Relaxed structures from a DFT study of gaseous ZnCl(OSiH3); name: chloro(siloxo)zinc

They can include metastable forms and fragments. An ion may have rearranged or come apart. Learned potentials proposed many of the starting structures.

The neutral form of ZnCl(OSiH3) (1 Cl, 3 H, 1 O, 1 Si and 1 Zn atoms, singlet), relaxed in ωB97X-D3(BJ):
7
pbc="F F F"
Zn 1.102 -0.992 -1.324
Cl 2.352 -2.421 -2.173
Si -0.695 0.684 0.711
O 0.046 0.249 -0.672
H 0.293 0.938 1.795
H -1.621 -0.382 1.184
H -1.476 1.923 0.477

The cation of ZnCl(OSiH3) (1 Cl, 3 H, 1 O, 1 Si and 1 Zn atoms, charge +1, doublet), relaxed in ωB97X-D3(BJ):
7
pbc="F F F"
Zn 0.656 -1.347 -1.446
Cl 1.111 -2.854 -2.752
Si -0.297 1.034 0.869
O 0.238 0.01 -0.264
H 0.65 1.311 1.958
H -1.164 -0.244 1.252
H -1.195 2.091 0.382

The anion of ZnCl(OSiH3) (1 Cl, 3 H, 1 O, 1 Si and 1 Zn atoms, charge -1, doublet), relaxed in ωB97X-D3(BJ):
7
pbc="F F F"
Zn 1.871 0.015 -1.375
Cl 2.758 1.216 0.354
Si -0.888 -0.243 0.181
O 0.059 -0.508 -1.08
H -1.17 1.203 0.462
H -0.387 -0.814 1.474
H -2.242 -0.869 -0.018
